Relaxed point defects in Hf3In4O12 (P-1)

Each is one defect in a periodic cell, named by the atoms that it adds and removes. Nearby atoms may have rearranged, and its site needn't be the most stable one. Unless it was free, the lattice is the bulk crystal's, which may come from another functional.

One O vacancy (Hf15In20O59, charge +2), loosely relaxed in r2SCAN:
94
Lattice="-7.2423 -1.2727 6.1567 -6.1316 7.2568 -6.1508 2.9411 -10.9992 -6.1347" pbc="T T T"
Hf -3.166 -3.773 -12.257
O -2.864 -4.52 -10.343
O -0.948 -5.61 -8.629
In -2.018 -3.759 -8.543
O -4.275 -3.933 -8.095
In -5.301 -2.083 -8.1
O -5.438 1.927 -8.044
O 0.148 -8.244 -7.142
O -7.111 -2.151 -7.128
Hf -1.321 -6.734 -6.964
O -4.285 -0.642 -6.967
O -3.398 -6.672 -6.872
O -8.446 -4.432 -6.395
O -2.219 -4.331 -6.384
Hf -5.193 1.124 -6.152
Hf -4.192 -4.949 -6.106
O -6.144 -5.595 -5.86
O 0.057 -5.611 -5.892
O -7.115 0.472 -5.865
O -5.067 -3.167 -5.508
O -6 2.86 -5.46
O 2.157 -9.278 -5.392
Hf 0.09 -9.348 -5.305
Hf -7.121 -3.256 -5.276
Hf -0.973 -3.124 -5.293
Hf -8.074 2.833 -5.302
O -1.363 -7.809 -5.094
O -8.563 -1.708 -5.109
O -2.361 -1.601 -5.104
In -10.532 -1.519 -4.419
O -3.836 -5.682 -4.267
O -4.833 0.329 -4.287
In -5.191 4.384 -4.162
In -3.257 -7.767 -4.144
In -4.255 -1.717 -4.103
O -5.387 -8.062 -3.656
In -6.446 -6.278 -3.712
In -0.156 -6.168 -3.702
O -1.234 -4.288 -3.663
In -7.4 -0.202 -3.679
O -7.343 4.135 -3.656
O -0.321 -10.394 -3.592
O 0.899 -7.999 -3.626
O -7.538 -4.403 -3.622
O -6.394 -2.01 -3.609
O -8.453 1.67 -3.643
In -8.251 6.003 -3.643
O -9.358 -0.88 -2.586
O -3.123 -9.124 -2.455
O -1.957 -6.741 -2.496
O -2.925 -0.671 -2.474
In -4.003 1.193 -2.491
O -11.222 3.04 -2.513
O -5.015 2.99 -2.484
O -10.055 5.437 -2.484
In -2.157 -10.982 -2.41
In -3.038 -4.86 -2.447
O -4.08 -3.071 -2.437
In -10.28 1.18 -2.447
In -5.235 -9.436 -1.973
O -5.543 -5.43 -1.966
In 0.031 -3.276 -1.976
In -7.146 2.73 -1.974
In -6.243 -3.363 -1.914
O -6.549 0.639 -1.905
O -8.36 -3.311 -1.206
O -1.854 -3.313 -1.001
O -9.049 2.716 -1.029
Hf -2.394 -7.836 -0.825
Hf -3.339 -1.785 -0.801
Hf -10.484 4.276 -0.842
Hf -9.522 -1.622 -0.692
O -5.411 -1.817 -0.641
O -12.543 4.186 -0.618
O -4.466 -7.971 -0.528
O -3.281 -5.601 -0.298
O -10.415 0.447 -0.279
O -4.216 0.544 -0.292
Hf -5.311 -6.11 -0.056
Hf -6.155 -0.02 0.012
O -1.969 -0.632 0.342
O -6.207 -4.289 0.447
O -8.152 -0.598 0.353
O -6.993 1.771 0.606
Hf -9.047 1.652 0.838
O -3.427 -2.947 0.994
O -10.539 3.162 1.021
O -5.063 -6.755 1.903
O -5.932 -0.81 1.929
In -5.29 -2.872 1.956
O -7.389 -3.168 2.503
In -8.35 -1.338 2.54
O -9.436 0.524 2.519
O -7.493 -0.49 4.301

One O vacancy (Hf15In20O59, charge +1, atomic moments summing to 0.6 μB), loosely relaxed in r2SCAN:
94
Lattice="-7.2423 -1.2727 6.1567 -6.1316 7.2568 -6.1508 2.9411 -10.9992 -6.1347" pbc="T T T"
O -2.949 -4.539 -10.387
O -1.037 -5.511 -8.639
In -2.141 -3.581 -8.616
O -4.467 -4.13 -8.053
In -5.206 -2.139 -8.114
O -5.43 1.915 -8.048
O 0.124 -8.197 -7.168
O -7.064 -2.152 -7.154
Hf -1.337 -6.67 -6.988
O -4.283 -0.635 -6.937
O -3.396 -6.703 -6.82
O -8.455 -4.419 -6.396
O -2.252 -4.294 -6.394
Hf -5.181 1.123 -6.155
Hf -4.203 -4.957 -6.109
Hf -6.126 7.231 -6.147
O 0.047 -5.576 -5.894
O -7.113 0.485 -5.858
O -6.168 -5.596 -5.836
O 2.118 -9.253 -5.483
O -5.048 -3.173 -5.491
O -5.992 2.873 -5.478
Hf 0.063 -9.307 -5.314
Hf -7.101 -3.261 -5.289
Hf -0.943 -3.137 -5.315
Hf -8.058 2.822 -5.306
O -1.368 -7.774 -5.1
O -8.544 -1.719 -5.118
O -2.357 -1.611 -5.095
In -10.491 -1.63 -4.328
O -4.835 0.354 -4.275
O -3.855 -5.696 -4.244
In -5.212 4.413 -4.16
In -3.267 -7.76 -4.148
In -4.245 -1.703 -4.115
In -6.479 -6.267 -3.677
In -0.152 -6.18 -3.703
O -1.223 -4.297 -3.658
In -7.385 -0.193 -3.679
O -7.352 4.103 -3.657
In -8.287 5.965 -3.686
O -0.324 -10.409 -3.636
O -5.411 -8.055 -3.641
O 0.877 -8.02 -3.626
O -7.503 -4.37 -3.62
O -6.369 -1.989 -3.623
O -8.457 1.666 -3.644
O -9.297 -0.864 -2.558
O -3.114 -9.128 -2.464
O -1.949 -6.747 -2.49
In -3.034 -4.872 -2.451
O -4.066 -3.074 -2.452
O -2.94 -0.661 -2.48
In -4.003 1.222 -2.483
O -11.216 3.011 -2.506
O -5.021 3.022 -2.492
O -10.099 5.415 -2.497
In -2.136 -10.976 -2.423
In -10.275 1.159 -2.449
In -5.231 -9.435 -1.957
In 0.034 -3.287 -1.987
In -7.146 2.737 -1.967
O -5.544 -5.433 -1.934
In -6.214 -3.361 -1.933
O -6.546 0.654 -1.899
O -8.19 -3.248 -1.07
O -1.852 -3.327 -1.008
O -9.043 2.728 -1.015
Hf -2.376 -7.853 -0.825
Hf -3.327 -1.799 -0.817
Hf -10.489 4.279 -0.834
Hf -9.499 -1.657 -0.693
O -12.546 4.199 -0.653
O -5.39 -1.816 -0.639
O -4.439 -7.978 -0.54
O -3.271 -5.599 -0.295
O -10.41 0.45 -0.279
O -4.232 0.581 -0.299
Hf -5.285 -6.137 -0.029
Hf -6.158 -0.026 0.015
O -1.977 -0.648 0.29
O -8.161 -0.589 0.361
O -6.141 -4.338 0.54
O -6.999 1.758 0.633
Hf -9.054 1.657 0.85
O -3.406 -2.934 1.003
O -10.556 3.16 1.028
O -5.03 -6.844 1.91
O -5.919 -0.812 1.917
In -5.281 -2.879 1.969
O -7.392 -3.167 2.5
In -8.36 -1.34 2.527
O -9.444 0.526 2.52
O -7.492 -0.49 4.268

One Hf vacancy (Hf14In20O60, charge -4), loosely relaxed in r2SCAN:
94
Lattice="-7.2423 -1.2727 6.1567 -6.1316 7.2568 -6.1508 2.9411 -10.9992 -6.1347" pbc="T T T"
O -2.911 -4.534 -10.405
O -0.958 -5.642 -8.675
In -2.031 -3.702 -8.628
O -3.022 -1.866 -8.543
O -4.442 -4.284 -8.106
O -5.437 1.942 -8.069
In -5.123 -2.219 -7.907
O -7.103 -2.044 -7.368
O 0.113 -8.223 -7.15
Hf -1.34 -6.656 -6.964
O -4.335 -0.543 -6.818
O -3.359 -6.759 -6.742
O -8.478 -4.693 -6.692
O -2.151 -4.396 -6.478
Hf -4.266 -4.928 -6.142
Hf -5.174 1.172 -6.139
O -6.059 -5.831 -5.934
O -7.142 0.639 -5.95
O 0.058 -5.625 -5.837
O -4.693 -3.071 -5.709
O -5.981 2.928 -5.488
O 2.157 -9.268 -5.421
Hf 0.101 -9.294 -5.27
Hf -0.922 -3.153 -5.312
Hf -8.029 2.787 -5.324
O -1.385 -7.797 -5.084
O -2.354 -1.606 -5.052
O -8.723 -1.305 -5.056
O -4.851 0.439 -4.272
In -3.307 -7.744 -4.164
O -3.927 -5.666 -4.234
In -4.326 -1.699 -4.191
In -5.187 4.421 -4.184
In -10.454 -1.754 -4.066
O -0.243 -10.459 -3.66
O -5.466 -7.997 -3.693
In -0.188 -6.215 -3.663
In -6.411 -6.129 -3.736
In -7.427 -0.215 -3.713
O -8.42 1.696 -3.651
O -7.307 4.088 -3.661
In -8.255 5.93 -3.747
O 0.807 -8.044 -3.589
O -1.262 -4.308 -3.649
O -7.508 -4.407 -3.448
O -6.229 -1.792 -3.379
O -10.043 5.352 -2.62
O -3.181 -9.191 -2.543
O -2.038 -6.727 -2.499
O -4.047 -3.06 -2.457
O -3.003 -0.645 -2.479
O -11.248 3.042 -2.51
O -5.028 3.029 -2.49
In -1.982 -10.927 -2.401
In -3.11 -4.894 -2.416
O -9.206 -0.675 -2.401
In -10.256 1.208 -2.435
In -4.063 1.208 -2.434
In -5.277 -9.421 -2.03
In -6.243 -3.356 -2.043
In 0.008 -3.286 -2.018
In -7.138 2.752 -1.956
O -5.491 -5.404 -1.865
O -6.495 0.696 -1.878
O -9.044 2.684 -1.085
O -1.864 -3.338 -1.026
O -8.051 -3.253 -0.893
Hf -10.563 4.376 -0.871
Hf -2.353 -7.945 -0.798
Hf -9.535 -1.807 -0.771
Hf -3.336 -1.817 -0.827
O -4.487 -7.918 -0.746
O -12.655 4.107 -0.604
O -5.378 -1.885 -0.513
O -10.461 0.547 -0.253
O -3.327 -5.519 -0.238
O -4.25 0.571 -0.241
Hf -5.25 -6.207 0.022
Hf -6.206 -0.057 0.029
O -8.175 -0.653 0.331
O -1.962 -0.679 0.258
O -6.127 -4.446 0.711
O -7.037 1.724 0.66
Hf -9.111 1.715 0.805
O -10.596 3.172 0.942
O -3.367 -2.939 1.001
In -5.279 -2.839 1.93
O -5.004 -6.92 1.954
O -5.927 -0.759 1.972
O -7.402 -3.131 2.5
In -8.441 -1.331 2.478
O -9.502 0.567 2.481
O -7.729 -0.508 4.297
Hf -7.198 -1.282 6.111

One Hf vacancy (Hf14In20O60, charge -3, atomic moments summing to 0.9 μB), loosely relaxed in r2SCAN:
94
Lattice="-7.2423 -1.2727 6.1567 -6.1316 7.2568 -6.1508 2.9411 -10.9992 -6.1347" pbc="T T T"
O -2.887 -4.5 -10.408
O -0.944 -5.553 -8.692
In -2.099 -3.688 -8.598
O -3.027 -1.839 -8.558
O -4.425 -4.266 -8.108
O -5.444 1.935 -8.058
In -5.128 -2.203 -7.924
O -7.099 -2.042 -7.363
O 0.114 -8.202 -7.156
Hf -1.329 -6.647 -6.977
O -3.352 -6.743 -6.779
O -4.34 -0.552 -6.807
O -8.471 -4.691 -6.686
O -2.16 -4.389 -6.462
Hf -5.194 1.161 -6.15
Hf -4.261 -4.932 -6.145
O -7.163 0.656 -5.978
O -6.063 -5.829 -5.918
O 0.058 -5.611 -5.84
O -4.714 -3.084 -5.706
O -5.973 2.913 -5.472
O 2.162 -9.255 -5.44
Hf 0.104 -9.272 -5.275
Hf -0.937 -3.143 -5.306
Hf -8.03 2.786 -5.331
O -1.387 -7.774 -5.103
O -2.367 -1.608 -5.047
O -8.701 -1.298 -5.046
In -3.295 -7.755 -4.153
O -3.933 -5.676 -4.235
In -4.349 -1.751 -4.179
O -5.001 0.328 -4.24
In -5.189 4.443 -4.212
In -10.451 -1.731 -4.083
In -6.359 -6.161 -3.761
O -0.231 -10.446 -3.662
O -5.452 -8.034 -3.686
In -0.193 -6.209 -3.664
In -7.397 -0.219 -3.714
O -8.399 1.7 -3.653
O -7.303 4.104 -3.675
In -8.254 5.941 -3.744
O 0.812 -8.026 -3.603
O -1.257 -4.305 -3.647
O -7.455 -4.373 -3.39
O -6.355 -1.981 -3.399
O -10.028 5.353 -2.608
O -3.18 -9.201 -2.536
O -2.04 -6.735 -2.507
O -3.032 -0.652 -2.496
In -4.087 1.202 -2.451
O -11.248 3.04 -2.513
O -5.005 3.053 -2.515
In -1.967 -10.925 -2.397
In -3.089 -4.891 -2.424
O -4.061 -3.071 -2.441
O -9.197 -0.661 -2.4
In -10.234 1.216 -2.432
In -5.271 -9.439 -2.019
In 0.016 -3.284 -2.012
In -7.132 2.754 -1.971
O -5.506 -5.446 -1.893
O -6.487 0.676 -1.886
In -6.181 -3.393 -1.842
O -9.044 2.671 -1.085
O -1.857 -3.328 -1.032
O -8.086 -3.257 -0.904
Hf -10.559 4.37 -0.869
Hf -2.352 -7.947 -0.799
Hf -9.544 -1.779 -0.768
Hf -3.311 -1.799 -0.818
O -4.486 -7.927 -0.729
O -12.643 4.099 -0.582
O -5.361 -1.841 -0.53
O -3.343 -5.501 -0.254
O -10.468 0.517 -0.23
O -4.236 0.588 -0.243
Hf -5.246 -6.22 0.027
Hf -6.192 -0.034 0.053
O -1.947 -0.684 0.263
O -8.165 -0.647 0.343
O -6.129 -4.396 0.614
O -7.031 1.745 0.641
Hf -9.107 1.697 0.809
O -3.377 -2.943 0.993
O -10.577 3.175 0.953
In -5.271 -2.84 1.94
O -5.004 -6.891 1.958
O -5.901 -0.758 1.971
O -7.391 -3.139 2.492
In -8.457 -1.347 2.477
O -9.535 0.548 2.479
O -7.737 -0.527 4.286
Hf -7.195 -1.274 6.103

One In vacancy (Hf15In19O60, charge -3), loosely relaxed in r2SCAN:
94
Lattice="-7.2423 -1.2727 6.1567 -6.1316 7.2568 -6.1508 2.9411 -10.9992 -6.1347" pbc="T T T"
O -2.933 -4.441 -10.374
O -0.989 -5.484 -8.698
In -1.997 -3.588 -8.643
O -3.049 -1.886 -8.435
In -5.135 -2.089 -8.193
O -4.634 -4.206 -8.033
O -5.44 1.931 -7.976
O 0.043 -8.04 -7.186
O -7.028 -2.154 -7.212
Hf -1.413 -6.567 -7.004
O -3.466 -6.674 -6.887
O -4.41 -0.608 -6.737
O -2.288 -4.322 -6.459
O -8.459 -4.369 -6.378
Hf -4.267 -4.93 -6.17
Hf -5.167 1.156 -6.075
O -6.155 -5.696 -5.852
O -0.036 -5.394 -5.925
O 1.908 -9.306 -5.823
O -7.156 0.619 -5.815
O -5.083 -3.189 -5.451
O -5.988 2.949 -5.477
Hf -0.861 -3.231 -5.357
Hf 0.012 -9.1 -5.272
Hf -7.155 -3.142 -5.294
Hf -8.037 2.782 -5.316
O -1.498 -7.629 -5.18
O -2.346 -1.686 -5.105
O -8.439 -1.622 -5.132
O -3.922 -5.728 -4.258
In -4.249 -1.667 -4.157
O -4.842 0.406 -4.196
In -5.218 4.483 -4.195
In -3.294 -7.779 -4.08
O -0.297 -10.458 -3.734
In -6.371 -6.251 -3.687
In -0.065 -6.132 -3.669
O -1.225 -4.326 -3.655
O -7.348 4.136 -3.681
In -8.311 5.965 -3.733
O -5.418 -8.102 -3.603
O 0.615 -8.037 -3.642
O -7.431 -4.357 -3.649
O -6.341 -1.944 -3.579
In -7.465 -0.196 -3.635
O -8.458 1.729 -3.62
O -1.972 -6.759 -2.475
In -3.059 -4.92 -2.462
O -4.015 -3.082 -2.512
O -2.944 -0.658 -2.476
O -11.193 2.981 -2.463
O -5.04 3.088 -2.526
O -10.106 5.372 -2.483
In -2.086 -10.995 -2.438
O -3.113 -9.186 -2.438
In -10.303 1.086 -2.448
In -4.041 1.254 -2.4
O -9.074 -0.607 -2.295
In 0.049 -3.287 -1.952
In -7.159 2.753 -2.001
In -5.234 -9.528 -1.854
O -5.496 -5.404 -1.927
In -6.15 -3.365 -1.936
O -6.466 0.716 -1.898
O -1.861 -3.429 -1.059
O -8.05 -3.334 -1
O -9.016 2.691 -0.979
Hf -9.583 -1.858 -0.855
Hf -3.279 -1.865 -0.852
Hf -2.404 -7.865 -0.763
Hf -10.458 4.219 -0.817
O -4.446 -7.893 -0.71
O -5.337 -1.782 -0.713
O -12.51 4.186 -0.608
O -3.289 -5.596 -0.262
O -4.206 0.636 -0.261
O -10.459 0.501 -0.183
Hf -5.254 -6.193 0.044
Hf -6.174 -0.065 0.015
Hf -0.014 0.014 -0.019
O -1.83 -0.944 0.218
O -8.147 -0.681 0.381
O -6.072 -4.303 0.52
O -6.994 1.707 0.691
Hf -9.058 1.605 0.885
O -3.414 -2.979 0.983
O -10.544 3.13 1.046
O -5.78 -0.85 1.86
O -5.189 -6.659 1.954
In -5.256 -2.929 1.991
O -7.37 -3.219 2.495
In -8.417 -1.406 2.453
O -9.445 0.51 2.593
O -7.397 -0.611 4.149

One In vacancy (Hf15In19O60, charge -2, atomic moments summing to 0.9 μB), loosely relaxed in r2SCAN:
94
Lattice="-7.2423 -1.2727 6.1567 -6.1316 7.2568 -6.1508 2.9411 -10.9992 -6.1347" pbc="T T T"
O -2.929 -4.439 -10.372
O -0.989 -5.491 -8.692
In -1.998 -3.591 -8.638
O -3.049 -1.867 -8.443
In -5.135 -2.109 -8.153
O -4.597 -4.203 -8.041
O -5.438 1.925 -7.994
O 0.041 -8.05 -7.192
O -7.031 -2.151 -7.214
Hf -1.405 -6.571 -7.003
O -3.454 -6.69 -6.858
O -4.411 -0.614 -6.736
O -2.288 -4.322 -6.459
O -8.462 -4.362 -6.377
Hf -4.262 -4.939 -6.153
Hf -5.173 1.158 -6.086
O -6.152 -5.701 -5.86
O -0.036 -5.397 -5.919
O 1.923 -9.285 -5.819
O -7.156 0.625 -5.824
O -5.086 -3.192 -5.462
O -5.984 2.95 -5.481
Hf -0.871 -3.227 -5.352
Hf 0.018 -9.135 -5.315
Hf -7.16 -3.14 -5.291
Hf -8.037 2.784 -5.313
O -1.45 -7.63 -5.135
O -2.351 -1.682 -5.105
O -8.438 -1.615 -5.134
O -3.918 -5.729 -4.249
In -4.253 -1.672 -4.157
O -4.858 0.4 -4.205
In -5.216 4.48 -4.191
In -3.291 -7.784 -4.085
O -0.292 -10.416 -3.713
O 0.695 -8.034 -3.653
In -6.378 -6.252 -3.691
In -0.101 -6.133 -3.677
O -7.437 -4.361 -3.651
O -1.235 -4.316 -3.651
In -7.447 -0.189 -3.65
O -7.346 4.137 -3.678
In -8.31 5.969 -3.731
O -5.421 -8.1 -3.607
O -6.342 -1.948 -3.582
O -8.464 1.725 -3.622
O -1.96 -6.762 -2.475
In -3.054 -4.916 -2.458
O -4.019 -3.084 -2.508
O -2.955 -0.656 -2.474
O -11.197 2.977 -2.475
O -5.045 3.086 -2.522
O -10.097 5.383 -2.484
In -2.094 -10.988 -2.427
O -3.117 -9.175 -2.431
In -10.292 1.09 -2.442
In -4.05 1.251 -2.418
O -9.076 -0.631 -2.322
In 0.046 -3.285 -1.959
In -7.159 2.752 -1.998
In -5.236 -9.523 -1.867
O -5.508 -5.401 -1.926
In -6.157 -3.357 -1.944
O -6.474 0.71 -1.899
O -1.859 -3.42 -1.051
O -8.057 -3.338 -1.002
O -9.022 2.685 -0.987
Hf -2.412 -7.86 -0.756
Hf -3.283 -1.866 -0.849
Hf -9.583 -1.831 -0.828
Hf -10.455 4.217 -0.824
O -4.46 -7.896 -0.702
O -5.339 -1.793 -0.696
O -12.513 4.193 -0.618
O -3.289 -5.605 -0.266
O -4.216 0.642 -0.266
O -10.443 0.47 -0.201
Hf -5.261 -6.19 0.012
Hf -6.178 -0.066 0.016
O -1.857 -0.901 0.235
O -8.144 -0.688 0.377
O -6.07 -4.323 0.548
O -6.995 1.708 0.689
Hf -9.057 1.607 0.882
O -3.412 -2.98 0.986
O -10.548 3.125 1.037
O -5.775 -0.833 1.868
O -5.191 -6.703 1.952
In -5.255 -2.912 1.991
O -7.37 -3.211 2.492
In -8.425 -1.407 2.462
O -9.45 0.508 2.583
O -7.41 -0.603 4.158
Hf -7.248 -1.262 6.141

One interstitial O atom (Hf15In20O61, charge -2), loosely relaxed in r2SCAN:
96
Lattice="-7.2423 -1.2727 6.1567 -6.1316 7.2568 -6.1508 2.9411 -10.9992 -6.1347" pbc="T T T"
O -2.834 -4.522 -10.432
O -2.959 -1.882 -8.696
O -0.907 -5.517 -8.616
In -2.023 -3.721 -8.635
O -4.448 -4.217 -8.127
In -5.077 -2.117 -8.06
O -5.495 1.909 -8.089
O -6.999 -2.026 -7.152
O 0.109 -8.165 -7.102
Hf -1.372 -6.639 -6.969
O -4.197 -0.531 -6.85
O -3.426 -6.783 -6.766
O -8.523 -4.274 -6.475
O -2.272 -4.502 -6.373
Hf -4.233 -4.988 -6.187
Hf -5.126 1.145 -6.147
O -6.256 -5.422 -5.954
O 0.002 -5.512 -5.863
O -7.138 0.57 -5.82
O -4.948 -3.141 -5.672
O 2.054 -9.259 -5.488
O -6.013 2.934 -5.512
Hf -7.04 -3.246 -5.405
Hf -0.011 -9.348 -5.311
Hf -0.872 -3.316 -5.297
Hf -8.034 2.766 -5.281
O -2.266 -1.727 -5.221
O -1.423 -7.769 -5.103
O -8.597 -1.718 -5.109
O -4.044 -5.733 -4.26
In -4.164 -1.629 -4.288
O -4.671 0.446 -4.317
In -3.326 -7.825 -4.207
In -10.523 -1.731 -4.2
In -5.171 4.416 -4.206
O -6.265 -1.91 -3.923
O -5.404 -8.066 -3.66
In -6.376 -6.213 -3.705
In -0.222 -6.232 -3.681
O -7.418 -4.323 -3.694
In -8.352 5.919 -3.704
O -0.367 -10.455 -3.636
O 0.758 -8.065 -3.623
O -1.332 -4.372 -3.625
O -8.477 1.696 -3.596
O -7.29 4.126 -3.641
In -7.501 -0.269 -3.537
O -4.075 -3.006 -2.573
In -2.222 -10.999 -2.532
O -3.121 -9.153 -2.477
O -2.07 -6.754 -2.509
In -3.158 -4.885 -2.466
O -9.463 -0.663 -2.545
O -2.924 -0.655 -2.499
In -10.404 1.167 -2.474
O -11.23 3.037 -2.521
O -4.968 3.124 -2.502
O -10.192 5.423 -2.542
In -4.057 1.237 -2.439
In -6.205 -3.234 -2.055
In -5.261 -9.45 -1.955
In 0.008 -3.29 -1.982
O -6.349 0.81 -2.036
In -7.136 2.758 -1.985
O -5.503 -5.341 -1.91
O -7.344 -1.472 -1.551
O -8.079 -3.767 -1.045
O -1.889 -3.366 -1.027
O -8.987 2.876 -0.97
Hf -9.254 -1.988 -0.943
Hf -10.491 4.264 -0.855
Hf -2.371 -7.829 -0.789
Hf -3.265 -1.81 -0.831
O -12.561 4.225 -0.676
O -4.448 -7.96 -0.633
O -5.202 -1.985 -0.418
O -3.288 -5.603 -0.268
O -4.315 0.537 -0.304
O -10.653 0.934 -0.268
Hf -6.367 -0.223 -0.191
Hf -4.287 -12.257 0.014
Hf -5.277 -6.172 -0.023
O -1.967 -0.643 0.296
O -8.477 -0.489 0.4
O -7.04 1.643 0.56
O -6.068 -4.471 0.747
Hf -9.098 1.627 0.842
O -3.306 -2.938 1.082
O -10.513 3.338 1.068
O -6.093 -0.842 1.833
O -5.09 -6.941 1.865
In -5.289 -2.859 1.898
O -7.439 -3.209 2.499
In -8.406 -1.334 2.454
O -9.482 0.598 2.604
O -7.537 -0.519 4.24

One interstitial O atom (Hf15In20O61, charge -1, atomic moments summing to 0.9 μB), loosely relaxed in r2SCAN:
96
Lattice="-7.2423 -1.2727 6.1567 -6.1316 7.2568 -6.1508 2.9411 -10.9992 -6.1347" pbc="T T T"
O -2.849 -4.514 -10.425
O -2.945 -1.87 -8.686
O -0.907 -5.523 -8.611
In -2.023 -3.723 -8.627
O -4.448 -4.212 -8.121
In -5.085 -2.124 -8.07
O -5.488 1.902 -8.099
O -7.004 -2.052 -7.157
O 0.092 -8.188 -7.117
Hf -1.365 -6.648 -6.968
O -4.193 -0.525 -6.863
O -3.417 -6.774 -6.765
O -8.515 -4.308 -6.474
O -2.252 -4.473 -6.393
Hf -4.222 -4.978 -6.183
Hf -5.13 1.158 -6.165
O -6.24 -5.427 -5.939
O 0.017 -5.533 -5.828
O -7.139 0.557 -5.839
O -4.951 -3.134 -5.673
O 2.063 -9.257 -5.499
O -6.024 2.934 -5.526
Hf -7.041 -3.268 -5.413
Hf 0.001 -9.357 -5.316
Hf -0.861 -3.323 -5.275
Hf -8.052 2.815 -5.305
O -2.284 -1.746 -5.201
O -1.421 -7.787 -5.105
O -8.581 -1.728 -5.117
O -4.034 -5.724 -4.254
In -4.175 -1.641 -4.271
O -4.749 0.426 -4.312
In -3.321 -7.816 -4.2
In -10.492 -1.757 -4.202
In -5.181 4.424 -4.219
O -6.274 -1.942 -3.895
O -5.4 -8.072 -3.654
In -6.376 -6.229 -3.698
In -0.23 -6.25 -3.67
O -7.429 -4.342 -3.687
In -7.403 -0.194 -3.676
O -7.314 4.143 -3.67
In -8.353 5.941 -3.708
O -0.362 -10.444 -3.632
O 0.781 -8.066 -3.631
O -1.33 -4.371 -3.612
O -8.465 1.723 -3.623
O -4.075 -3.014 -2.557
In -2.214 -10.998 -2.527
O -3.122 -9.156 -2.477
O -2.064 -6.761 -2.507
In -3.149 -4.888 -2.457
O -9.309 -0.647 -2.504
O -2.951 -0.649 -2.51
In -10.34 1.19 -2.46
In -4.07 1.243 -2.452
O -11.235 3.034 -2.503
O -4.991 3.122 -2.515
O -10.184 5.422 -2.539
In -6.202 -3.287 -2.097
In -5.265 -9.455 -1.953
In 0.008 -3.294 -1.973
O -6.38 0.806 -2.027
In -7.146 2.782 -2
O -5.511 -5.368 -1.89
O -7.386 -1.432 -1.575
O -8.047 -3.701 -1.019
O -1.898 -3.315 -1.025
O -8.995 2.863 -0.984
Hf -9.313 -2.007 -0.89
Hf -2.379 -7.854 -0.807
Hf -3.319 -1.784 -0.836
Hf -10.496 4.278 -0.849
O -12.562 4.215 -0.66
O -4.449 -7.967 -0.63
O -5.326 -1.988 -0.495
O -3.285 -5.585 -0.278
O -4.32 0.498 -0.304
O -10.638 0.906 -0.271
Hf -6.368 -0.171 -0.154
Hf -5.26 -6.181 0.002
O -1.984 -0.625 0.28
O -8.464 -0.512 0.416
O -7.047 1.657 0.574
O -6.06 -4.494 0.784
Hf -9.105 1.636 0.851
O -3.361 -2.895 1.044
O -10.513 3.328 1.066
O -6.064 -0.839 1.829
O -4.986 -6.965 1.897
In -5.305 -2.866 1.931
O -7.444 -3.203 2.507
In -8.413 -1.337 2.47
O -9.497 0.593 2.595
O -7.53 -0.519 4.235
Hf -7.238 -1.268 6.145

One interstitial Hf atom (Hf16In20O60, charge +4), loosely relaxed in r2SCAN:
96
Lattice="-7.2423 -1.2727 6.1567 -6.1316 7.2568 -6.1508 2.9411 -10.9992 -6.1347" pbc="T T T"
O -2.954 -4.57 -10.418
O -2.973 -1.862 -8.878
O -0.996 -5.5 -8.623
In -2.385 -3.909 -8.542
In -5.161 -2.084 -8.195
O -5.554 1.916 -8.088
O -4.511 -4.132 -8.007
O 0.138 -8.204 -7.168
O -7.053 -2.235 -7.168
Hf -1.272 -6.723 -6.998
O -4.379 -0.608 -6.886
O -3.331 -6.615 -6.835
O -8.431 -4.592 -6.529
O -2.28 -4.128 -6.406
Hf -5.249 1.163 -6.262
Hf -4.145 -4.946 -6.032
O 0.047 -5.543 -5.868
O -7.097 0.316 -5.885
O -6.172 -5.513 -5.819
O 2.052 -9.292 -5.57
Hf -7.003 -3.53 -5.561
O -6.07 2.831 -5.463
O -5.011 -3.172 -5.416
Hf 0.016 -9.33 -5.322
Hf -0.92 -3.091 -5.304
Hf -8.128 2.959 -5.302
O -1.413 -7.773 -5.133
O -8.612 -2.002 -5.052
O -2.343 -1.551 -5.134
In -10.717 -1.619 -4.537
O -4.872 0.363 -4.292
O -3.843 -5.696 -4.207
In -5.212 4.38 -4.242
In -3.276 -7.759 -4.12
In -4.236 -1.693 -4.102
O 0.76 -7.981 -3.69
In -6.494 -6.279 -3.651
In -0.263 -6.173 -3.725
O -7.581 -4.312 -3.698
O -1.273 -4.265 -3.699
In -6.998 0.145 -3.744
O -8.384 1.737 -3.664
In -8.332 5.971 -3.672
O -0.318 -10.408 -3.622
O -5.406 -8.055 -3.627
O -7.344 4.161 -3.646
O -6.415 -1.899 -3.428
Hf -8.311 -2.52 -3.074
In -2.161 -11.002 -2.498
O -3.113 -9.154 -2.456
O -4.029 -3.054 -2.454
O -2.949 -0.627 -2.526
In -10.132 1.228 -2.48
In -4.01 1.258 -2.489
O -11.232 3 -2.504
O -4.989 3.08 -2.531
O -10.112 5.395 -2.526
O -1.993 -6.773 -2.445
In -3.006 -4.862 -2.414
O -9.012 -0.729 -2.428
In -5.23 -9.464 -1.97
In 0.01 -3.279 -2.015
O -5.536 -5.483 -1.923
O -6.406 0.813 -1.874
In -7.123 2.852 -1.937
In -5.925 -3.449 -1.604
O -8.031 -3.075 -1.095
O -1.859 -3.264 -1.015
O -9.036 2.74 -1.023
Hf -10.543 4.27 -0.859
Hf -2.343 -7.946 -0.837
Hf -3.296 -1.694 -0.822
O -5.337 -1.747 -0.592
Hf -9.631 -1.528 -0.584
O -12.585 4.124 -0.615
O -4.412 -8.003 -0.496
O -3.293 -5.511 -0.264
O -10.459 0.457 -0.325
O -4.218 0.562 -0.299
Hf -5.248 -6.158 0.014
Hf -0.025 -0.063 -0.025
Hf -6.18 0.019 0.02
O -1.968 -0.637 0.299
O -8.202 -0.473 0.392
O -6.095 -4.313 0.515
O -6.992 1.811 0.628
Hf -9.032 1.676 0.86
O -3.42 -2.836 1.015
O -10.533 3.208 1.022
O -4.941 -6.837 1.946
O -5.962 -0.807 1.894
In -5.279 -2.851 1.992
O -7.395 -3.157 2.475
In -8.349 -1.311 2.513
O -9.462 0.549 2.524
O -7.473 -0.509 4.251
